Relaxed surfaces of SmFe2SiC (Cmcm)

Miller indices refer to the conventional cell with roughly a = 3.9 Å, b = 10.5 Å, c = 6.7 Å. A slab's termination, or an adsorbate's site, needn't be the most stable one. Unless it was free, the lattice is the bulk crystal's, which may come from another functional.

A (112) slab (20 C, 40 Fe, 20 Si and 20 Sm atoms), relaxed in r2SCAN:
100
Lattice="10.258 0 0 2.661 11.0049 0 0 0 26.8192" pbc="T T F"
Si 1.274 2.448 7.943
Fe 3.471 3.203 7.905
Si 2.604 7.951 7.943
Fe 4.802 8.705 7.905
Sm 6.406 4.445 8.289
Sm 7.736 9.947 8.289
Fe 9.294 3.117 8.444
C 3.82 4.895 8.38
C 8.941 4.926 8.363
Fe 10.625 8.619 8.444
C 5.15 10.397 8.38
C 10.272 10.429 8.363
Sm 11.485 5.359 8.505
Sm 12.815 10.861 8.505
Fe 7.333 1.202 8.721
Fe 8.663 6.704 8.721
Si 5.078 1.816 8.919
Si 6.409 7.318 8.919
Fe 2.808 1.048 9.106
Fe 4.138 6.55 9.106
Fe 0.874 2.631 10.268
Fe 2.205 8.133 10.268
Si 8.866 1.846 10.415
Si 10.196 7.348 10.415
Fe 6.573 2.508 10.752
Sm 3.721 3.856 10.809
Fe 7.903 8.01 10.752
Sm 5.051 9.359 10.809
C 1.156 4.326 10.906
C 6.284 4.322 10.852
C 2.487 9.828 10.906
C 7.614 9.824 10.852
Fe 4.666 0.629 11
Sm 8.834 4.747 11.035
Fe 5.996 6.132 11
Sm 10.165 10.249 11.035
Si 2.375 1.227 11.503
Si 3.706 6.73 11.503
Fe 10.348 0.467 11.66
Fe 11.679 5.97 11.66
Si 6.162 1.31 12.783
Fe 8.462 2.025 12.755
Si 7.492 6.813 12.783
Fe 9.793 7.527 12.755
Fe 3.885 1.903 13.261
Sm 1.043 3.248 13.324
Fe 5.216 7.405 13.261
Sm 2.373 8.751 13.324
C 3.605 3.712 13.41
C 8.734 3.712 13.41
C 4.936 9.215 13.41
C 10.065 9.215 13.41
Sm 6.168 4.176 13.495
Sm 7.498 9.678 13.495
Fe 1.995 0.019 13.558
Fe 3.326 5.521 13.558
Si 9.976 0.612 14.036
Si 11.307 6.114 14.036
Fe 9.006 5.4 14.064
Fe 10.337 10.902 14.064
Fe 5.79 1.455 15.159
Fe 7.121 6.957 15.159
Si 3.505 0.694 15.316
Si 4.835 6.197 15.316
Fe 1.214 1.293 15.819
Sm 8.635 2.677 15.784
Fe 2.545 6.795 15.819
Sm 9.965 8.18 15.784
C 6.054 3.099 15.913
C 7.385 8.601 15.913
C 0.927 3.102 15.967
Sm 3.49 3.568 16.01
C 2.257 8.605 15.967
Sm 4.821 9.071 16.01
Fe 10.896 4.916 16.067
Fe 12.227 10.419 16.067
Si 7.273 0.076 16.404
Si 8.603 5.579 16.404
Fe 6.336 4.793 16.551
Fe 7.667 10.296 16.551
Fe 3.072 0.874 17.713
Fe 4.403 6.376 17.713
Si 0.802 0.106 17.901
Si 2.133 5.609 17.901
Fe 8.806 0.72 18.098
Fe 10.136 6.223 18.098
Sm 5.984 2.065 18.315
Sm 7.315 7.568 18.315
C 3.391 2.529 18.44
Fe 8.175 4.307 18.375
C 4.721 8.032 18.44
Fe 9.505 9.81 18.375
C 8.527 2.498 18.456
Sm 0.805 2.979 18.53
C 9.858 8 18.456
Sm 2.136 8.482 18.53
Fe 3.74 4.222 18.914
Si 5.937 4.976 18.876
Fe 5.07 9.724 18.914
Si 7.267 10.478 18.876

A (111) slab (16 C, 32 Fe, 16 Si and 16 Sm atoms, net moment 1.4 μB), relaxed in r2SCAN with the first 32 atoms held:
80
Lattice="8.0176 0 0 1.7023 11.1933 0 0 0 28" pbc="T T F"
Fe 5.112 5.442 11.862
Fe 5.963 11.039 11.862
Sm 3.034 2.989 12.159
Sm 3.885 8.586 12.159
Fe 0.252 1.536 12.38
Fe 1.103 7.133 12.38
Si 2.183 0.215 13.024
Si 3.034 5.811 13.024
Si 6.192 0.58 13.135
C 0.604 3.196 13.079
Si 7.043 6.176 13.135
C 1.455 8.792 13.079
Fe 0.956 4.855 13.779
Fe 1.807 10.452 13.779
Sm 6.192 3.402 14
Sm 7.043 8.999 14
Fe 4.114 0.949 14.297
Fe 4.965 6.545 14.297
C 3.762 2.715 14.647
C 4.613 8.312 14.647
Fe 3.41 4.482 14.997
Fe 4.261 10.079 14.997
Sm 1.332 2.029 15.294
Sm 2.183 7.625 15.294
Fe 6.567 0.576 15.515
Fe 7.418 6.172 15.515
C 6.919 2.235 16.214
Si 1.332 4.851 16.159
C 7.771 7.832 16.214
Si 2.183 10.448 16.159
Si 5.341 5.216 16.27
Si 6.192 10.812 16.27
Sm 2.254 10.899 7.84
Fe 8.387 8.444 8.196
Fe 7.49 2.937 8.255
C 7.974 10.232 8.251
C 6.996 4.69 8.361
Fe 5.977 0.739 8.895
Fe 6.806 6.392 8.858
Sm 4.683 3.942 9.013
Sm 5.628 9.502 9.053
Fe 1.891 2.466 9.421
Fe 2.764 8.09 9.373
Si 3.854 1.172 9.818
C 3.169 9.785 9.83
C 2.297 4.162 9.918
Si 4.714 6.758 9.852
Si 8.81 6.997 9.99
Si 7.893 1.481 10.072
Fe 1.83 0.216 10.649
Fe 2.693 5.784 10.635
Sm 7.886 4.362 10.852
Sm 8.742 9.923 10.904
Fe 5.804 1.914 11.138
Fe 6.692 7.495 11.152
C 5.446 3.688 11.473
C 6.309 9.276 11.475
Fe 7.267 3.902 16.871
Fe 8.12 9.491 16.869
Sm 4.477 2.434 17.072
Sm 5.315 8.028 17.162
Fe 3.265 5.653 17.382
Fe 4.103 11.191 17.41
C 2.884 7.383 17.801
C 2.039 1.763 17.867
Fe 2.527 9.114 18.147
Fe 1.708 3.543 18.162
Sm 7.604 1.059 18.411
Sm 8.556 6.639 18.474
Fe 5.754 5.298 18.64
Fe 6.553 10.826 18.636
Si 7.652 3.878 19.211
Si 8.458 9.474 19.199
Si 3.651 4.368 19.257
C 6.174 6.914 19.322
C 5.218 1.312 19.355
Si 4.419 9.849 19.354
Fe 5.562 3.055 19.745
Fe 6.409 8.588 19.839
Sm 2.943 1.514 20.136
